Relaxed structures: Fm-3m CsF(100) on Fd-3m ZnRh2O4(100)

2 cells of CsF(100) on 1 of ZnRh2O4(100), with [010] along [011]; the film is strained by +1.1% and +1.1% in the plane and −0.2% along its normal. The learned potential PET-MAD placed the film on the substrate, for up to three pairs of terminations. DFT then relaxed up to 6 Å on each side of the interface, with the rest of the substrate held and the rest of the film rigid, and the same atoms of each slab alone.

The interface (14 Cs, 14 F, 44 O, 22 Rh and 11 Zn atoms), relaxed in r2SCAN+rVV10:
105
Lattice="6.0143 0 0 0 6.0143 0 0 0 57.6" pbc="T T F"
O 1.665 3.435 6.902
Rh 0.313 4.628 7.248
O 4.829 5.679 7.356
Zn 2.681 2.93 8.353
O 0.009 4.556 9.241
Rh 4.527 5.96 9.227
O 2.981 1.316 9.315
O 6.008 1.282 9.277
Rh 1.445 5.937 9.273
O 2.994 4.582 9.375
Zn 5.99 2.848 10.36
O 1.644 0.003 11.33
O 4.38 0.005 11.325
Rh 3.003 1.497 11.386
Rh 3.007 4.51 11.397
O 1.618 3.003 11.477
O 4.376 3.005 11.48
Zn 6.002 0 12.447
O 3.007 1.62 13.434
O 3.007 4.395 13.434
Rh 1.504 3.007 13.516
Rh 4.511 3.007 13.516
O 0 1.62 13.598
O 0 4.395 13.598
Zn 3.007 0 14.579
Rh 0 1.504 15.642
O 1.388 3.007 15.56
O 4.627 3.007 15.56
Rh 0 4.511 15.642
O 1.388 0 15.724
O 4.627 0 15.724
Zn 3.007 3.007 16.706
O 0 1.388 17.687
O 0 4.627 17.687
Rh 1.504 0 17.769
Rh 4.511 0 17.769
O 3.007 1.388 17.851
O 3.007 4.627 17.851
Zn 0 3.007 18.832
O 1.62 0 19.813
O 4.395 0 19.813
Rh 3.007 1.504 19.895
Rh 3.007 4.511 19.895
O 1.62 3.007 19.977
O 4.395 3.007 19.977
Zn 0 0 20.958
O 3.007 1.62 21.939
O 3.007 4.395 21.939
Rh 1.504 3.007 22.021
Rh 4.511 3.007 22.021
O 0 1.62 22.104
O 0 4.395 22.104
Zn 3.007 0 23.085
Rh 0 1.504 24.148
O 1.388 3.007 24.066
O 4.627 3.007 24.066
Rh 0 4.511 24.148
O 1.388 0 24.23
O 4.627 0 24.23
Zn 3.005 2.992 25.22
O 0.006 1.369 26.182
O 0.009 4.623 26.195
Rh 4.518 0 26.27
O 3.014 1.376 26.348
Rh 1.519 6.012 26.275
O 3.008 4.644 26.361
Zn 0.127 2.976 27.316
O 1.7 5.989 28.325
O 4.452 6.005 28.29
Rh 3.066 1.507 28.444
O 1.738 2.977 28.359
Rh 3.104 4.434 28.39
O 4.48 3.002 28.472
Zn 0.106 5.581 29.237
O 3.273 1.686 30.318
Rh 4.325 3.209 30.487
O 5.598 4.577 30.672
F 4.165 3.245 32.516
Cs 1.254 3.242 32.715
Cs 4.213 0.214 32.814
F 1.21 0.303 33.037
Cs 1.213 0.217 35.813
F 4.219 0.202 35.806
F 1.213 3.231 35.758
Cs 4.224 3.211 35.763
F 1.209 0.217 38.742
Cs 4.216 0.217 38.742
Cs 1.209 3.224 38.742
F 4.216 3.224 38.742
Cs 1.209 0.217 41.711
F 4.216 0.217 41.711
F 1.209 3.224 41.711
Cs 4.216 3.224 41.711
F 1.209 0.217 44.68
Cs 4.216 0.217 44.68
Cs 1.209 3.224 44.68
F 4.216 3.224 44.68
Cs 1.218 0.225 47.656
F 4.21 0.22 47.713
F 1.203 3.227 47.713
Cs 4.226 3.232 47.656
F 1.205 0.215 50.547
F 4.212 3.222 50.547
Cs 4.215 0.217 50.649
Cs 1.208 3.224 50.649

The strained slab of Fm-3m CsF(100) alone (14 Cs and 14 F atoms), relaxed in r2SCAN+rVV10:
28
Lattice="6.0143 0 0 0 6.0143 0 0 0 32" pbc="T T F"
Cs 4.208 0.229 7.053
Cs 1.202 3.231 7.053
F 1.199 0.227 7.152
F 4.212 3.237 7.155
F 4.192 0.208 9.983
F 1.198 3.208 9.984
Cs 1.194 0.196 10.053
Cs 4.209 3.215 10.058
F 1.207 0.215 13.041
Cs 4.214 0.215 13.041
Cs 1.207 3.222 13.041
F 4.214 3.222 13.041
Cs 1.207 0.215 16.01
F 4.214 0.215 16.01
F 1.207 3.222 16.01
Cs 4.214 3.222 16.01
F 1.207 0.215 18.979
Cs 4.214 0.215 18.979
Cs 1.207 3.222 18.979
F 4.214 3.222 18.979
Cs 1.216 0.223 21.955
F 4.208 0.217 22.012
F 1.201 3.225 22.012
Cs 4.223 3.23 21.955
F 1.203 0.212 24.846
F 4.21 3.22 24.846
Cs 4.213 0.215 24.948
Cs 1.206 3.222 24.948
